Relaxed structures from a DFT study of H2O2 adsorbed on bare monoclinic ZrO2(-111)

They can include metastable forms and reference structures, such as a clean host or a free molecule. Learned potentials proposed many of the starting structures, and made any amorphous part.

A slab (H2O74Zr36), relaxed in r2SCAN+rVV10 with the first 36 atoms held:
112
Lattice="11.9703 0 0 -4.9808 11.1149 0 0 0 26" pbc="T T F"
O 8.003 3.232 5
O 2.352 6.937 5
O -3.298 10.642 5
O 10.682 0.442 5.446
O 5.032 4.147 5.446
O -0.619 7.852 5.446
O 4.436 0.532 5.537
O -1.214 4.237 5.537
O 5.106 7.942 5.537
O 8.232 0.659 5.926
Zr 9.528 2.347 5.899
O 2.582 4.364 5.926
Zr 3.877 6.052 5.899
O -3.069 8.069 5.926
Zr -1.773 9.757 5.899
O 1.8 2.027 6.142
O 8.12 5.732 6.142
O 2.47 9.437 6.142
Zr 3.832 2.599 6.155
Zr -1.819 6.304 6.155
Zr 4.501 10.009 6.155
Zr 6.307 0.128 6.431
Zr 0.589 0.353 6.428
Zr 0.657 3.833 6.431
Zr 6.909 4.058 6.428
Zr 6.976 7.538 6.431
Zr 1.258 7.763 6.428
O 5.876 2.143 6.948
O 0.226 5.848 6.948
O 6.546 9.553 6.948
O -0.562 2.257 7.149
O 5.758 5.962 7.149
O 0.108 9.667 7.149
O 8.593 3.098 7.498
O 2.943 6.803 7.498
O -2.708 10.508 7.498
O 3.775 2.95 8.137
O -1.877 6.665 8.14
O 4.442 10.366 8.132
O 6.689 0.217 8.51
O 1.044 3.919 8.509
O 7.364 7.621 8.513
O 0.24 0.302 8.737
O 6.565 4.01 8.736
O 0.909 7.715 8.737
Zr 5.542 2.067 9.049
Zr -0.112 5.777 9.047
Zr 6.218 9.476 9.052
O 4.25 0.471 9.217
O -1.399 4.176 9.193
O 4.924 7.879 9.209
Zr -0.279 2.29 9.285
Zr 6.044 5.994 9.29
Zr 0.391 9.704 9.297
Zr 8.621 3.612 9.52
Zr 2.966 7.318 9.517
Zr -2.688 11 9.52
O 9.746 1.723 9.614
O 4.085 5.428 9.59
O -1.559 9.129 9.605
Zr 8.446 0.126 9.748
Zr 2.802 3.841 9.746
Zr -2.858 7.542 9.771
O 1.783 1.881 10.068
O 8.104 5.597 10.081
O 2.441 9.305 10.072
O 7.301 1.984 10.296
O 1.644 5.689 10.294
O -4.001 9.39 10.301
O 5.203 10.34 10.641
O 4.577 2.959 10.66
O -1.09 6.641 10.671
O -0.23 2.837 11.307
O 6.052 6.458 11.316
O 0.412 10.21 11.326
O 8.924 3.64 11.662
O 3.257 7.345 11.653
O -2.389 11.046 11.683
O 2.468 3.76 11.839
O 8.114 0.052 11.856
O -3.197 7.471 11.873
Zr 1.461 1.827 12.322
Zr 7.696 2.068 12.377
Zr 7.763 5.55 12.388
Zr 2.04 5.764 12.375
Zr 2.097 9.25 12.385
Zr -3.613 9.485 12.438
O 0.182 0.18 12.526
Zr 4.527 3.318 12.639
Zr 5.169 10.702 12.617
O 6.566 3.872 12.695
Zr -1.13 6.997 12.652
O 0.902 7.566 12.662
O 6.398 8.937 12.795
O 5.769 1.535 12.879
Zr -1.164 3.53 12.916
O 0.133 5.218 12.93
Zr 5.13 7.26 12.898
Zr -0.516 10.967 12.93
O 9.562 1.66 13.277
O 3.329 1.801 13.341
O 3.904 5.365 13.277
O -1.682 9.011 13.256
O -2.33 5.447 13.371
O 3.971 9.156 13.368
O 0.359 2.575 13.816
O 6.673 6.403 13.813
O 1.011 10.077 13.822
O 2.028 -0.001 14.796
O -3.84 9.951 14.822
H 1.381 0.728 14.91
H -3.293 9.34 15.343

A slab (H2O74Zr36), relaxed in r2SCAN+rVV10 with the first 36 atoms held:
112
Lattice="11.9703 0 0 -4.9808 11.1149 0 0 0 26" pbc="T T F"
O 8.003 3.232 5
O 2.352 6.937 5
O -3.298 10.642 5
O 10.682 0.442 5.446
O 5.032 4.147 5.446
O -0.619 7.852 5.446
O 4.436 0.532 5.537
O -1.214 4.237 5.537
O 5.106 7.942 5.537
O 8.232 0.659 5.926
Zr 9.528 2.347 5.899
O 2.582 4.364 5.926
Zr 3.877 6.052 5.899
O -3.069 8.069 5.926
Zr -1.773 9.757 5.899
O 1.8 2.027 6.142
O 8.12 5.732 6.142
O 2.47 9.437 6.142
Zr 3.832 2.599 6.155
Zr -1.819 6.304 6.155
Zr 4.501 10.009 6.155
Zr 6.307 0.128 6.431
Zr 0.589 0.353 6.428
Zr 0.657 3.833 6.431
Zr 6.909 4.058 6.428
Zr 6.976 7.538 6.431
Zr 1.258 7.763 6.428
O 5.876 2.143 6.948
O 0.226 5.848 6.948
O 6.546 9.553 6.948
O -0.562 2.257 7.149
O 5.758 5.962 7.149
O 0.108 9.667 7.149
O 8.593 3.098 7.498
O 2.943 6.803 7.498
O -2.708 10.508 7.498
O 3.771 2.977 8.132
O -1.871 6.661 8.139
O 4.452 10.38 8.139
O 6.692 0.206 8.509
O 1.048 3.923 8.514
O 7.365 7.626 8.511
O 0.246 0.307 8.742
O 6.565 4.019 8.731
O 0.913 7.712 8.737
Zr 6.209 9.482 9.05
Zr 5.53 2.082 9.072
Zr -0.103 5.766 9.051
O 4.248 0.466 9.191
O -1.398 4.177 9.201
O 4.911 7.889 9.171
Zr -0.265 2.3 9.293
Zr 6.033 5.999 9.29
Zr 0.398 9.707 9.281
Zr 8.617 3.581 9.5
Zr 2.962 7.323 9.502
Zr -2.682 11.024 9.517
O 9.761 1.719 9.609
O 4.099 5.447 9.637
O -1.566 9.134 9.591
Zr -2.841 7.557 9.742
Zr 8.444 0.136 9.759
Zr 2.822 3.821 9.786
O 1.781 1.897 10.086
O 8.117 5.592 10.059
O 2.45 9.313 10.069
O 7.324 1.975 10.259
O 1.651 5.689 10.312
O -4.008 9.387 10.302
O 4.506 2.907 10.646
O -1.082 6.651 10.674
O 5.231 10.334 10.688
O -0.226 2.832 11.317
O 6.123 6.638 11.297
O 0.394 10.178 11.301
O 3.268 7.379 11.64
O 8.956 3.652 11.657
O -2.403 11.044 11.653
O 8.111 0.088 11.864
O 2.493 3.779 11.921
O -3.192 7.45 11.851
O 6.509 3.946 12.145
Zr 7.837 5.487 12.216
Zr 1.463 1.842 12.383
Zr 7.665 2.102 12.397
Zr 2.03 5.788 12.386
Zr 2.077 9.291 12.37
Zr -3.627 9.463 12.381
O 0.22 0.159 12.642
O 5.734 1.527 12.688
Zr 4.562 3.319 12.731
Zr -1.137 7.018 12.652
O 0.898 7.598 12.659
Zr 5.185 10.739 12.659
Zr 5.05 7.306 12.825
Zr -1.158 3.547 12.923
O 0.118 5.261 12.938
Zr -0.539 10.995 12.884
O 6.454 8.905 12.99
O 9.586 1.657 13.271
O -2.353 5.458 13.336
O 3.902 5.496 13.291
O -1.756 9.06 13.265
O 3.978 9.174 13.334
O 3.315 1.715 13.369
O 0.357 2.648 13.816
O 1.007 10.133 13.8
O 6.581 6.176 13.86
H 6.232 5.379 14.318
O 7.071 3.047 14.495
O 5.701 3.567 14.593
H 7.138 2.552 15.322

A slab (H2O74Zr36), relaxed in r2SCAN+rVV10 with the first 36 atoms held:
112
Lattice="11.9703 0 0 -4.9808 11.1149 0 0 0 26" pbc="T T F"
O 8.003 3.232 5
O 2.352 6.937 5
O -3.298 10.642 5
O 10.682 0.442 5.446
O 5.032 4.147 5.446
O -0.619 7.852 5.446
O 4.436 0.532 5.537
O -1.214 4.237 5.537
O 5.106 7.942 5.537
O 8.232 0.659 5.926
Zr 9.528 2.347 5.899
O 2.582 4.364 5.926
Zr 3.877 6.052 5.899
O -3.069 8.069 5.926
Zr -1.773 9.757 5.899
O 1.8 2.027 6.142
O 8.12 5.732 6.142
O 2.47 9.437 6.142
Zr 3.832 2.599 6.155
Zr -1.819 6.304 6.155
Zr 4.501 10.009 6.155
Zr 6.307 0.128 6.431
Zr 0.589 0.353 6.428
Zr 0.657 3.833 6.431
Zr 6.909 4.058 6.428
Zr 6.976 7.538 6.431
Zr 1.258 7.763 6.428
O 5.876 2.143 6.948
O 0.226 5.848 6.948
O 6.546 9.553 6.948
O -0.562 2.257 7.149
O 5.758 5.962 7.149
O 0.108 9.667 7.149
O 8.593 3.098 7.498
O 2.943 6.803 7.498
O -2.708 10.508 7.498
O 3.772 2.955 8.138
O -1.882 6.656 8.141
O 4.452 10.388 8.129
O 6.695 0.222 8.511
O 1.045 3.914 8.515
O 7.367 7.625 8.513
O 0.241 0.312 8.739
O 6.564 4.015 8.726
O 0.912 7.718 8.743
Zr 5.54 2.07 9.044
Zr -0.112 5.782 9.044
Zr 6.225 9.477 9.053
O 4.258 0.473 9.204
O -1.396 4.171 9.204
O 4.917 7.882 9.165
Zr -0.275 2.292 9.31
Zr 6.04 6.003 9.283
Zr 0.391 9.713 9.315
Zr 8.617 3.619 9.503
Zr 2.968 7.327 9.516
Zr -2.684 10.997 9.508
O 9.756 1.723 9.644
O 4.089 5.434 9.613
O -1.557 9.126 9.589
Zr 8.446 0.123 9.742
Zr 2.799 3.845 9.752
Zr -2.861 7.556 9.777
O 1.794 1.88 10.095
O 8.09 5.597 10.08
O 2.446 9.315 10.071
O 7.305 1.998 10.293
O 1.644 5.69 10.295
O -3.995 9.404 10.298
O 5.17 10.281 10.64
O 4.578 2.965 10.652
O -1.09 6.639 10.667
O -0.188 2.867 11.344
O 6.066 6.565 11.297
O 0.414 10.2 11.343
O 8.955 3.651 11.644
O 3.253 7.354 11.647
O -2.315 11.062 11.626
O 8.126 0.076 11.862
O 2.462 3.756 11.85
O -3.201 7.486 11.867
O 0.136 0.247 12.308
Zr 1.563 1.731 12.311
Zr 7.699 2.076 12.367
Zr 7.75 5.603 12.372
Zr 2.039 5.763 12.371
Zr 2.083 9.255 12.382
Zr -3.587 9.536 12.469
Zr 4.547 3.371 12.618
O 6.58 3.904 12.607
Zr -1.126 7.003 12.644
Zr 5.178 10.724 12.599
O 0.909 7.553 12.68
Zr -1.246 3.586 12.836
O 5.808 1.568 12.922
O 0.137 5.182 12.942
Zr 5.127 7.308 12.894
O 6.441 9.011 12.919
Zr -0.501 11.018 12.995
O -1.652 8.944 13.223
O 9.592 1.708 13.281
O 3.384 1.847 13.29
O -2.338 5.442 13.344
O 3.921 5.389 13.255
O 3.977 9.165 13.341
O 6.651 6.407 13.798
O 1.034 10.094 13.838
O 0.36 2.594 13.923
O -3.274 10.984 14.12
H 0.262 1.934 14.618
O -1.991 10.88 14.852
H -1.933 9.913 14.966
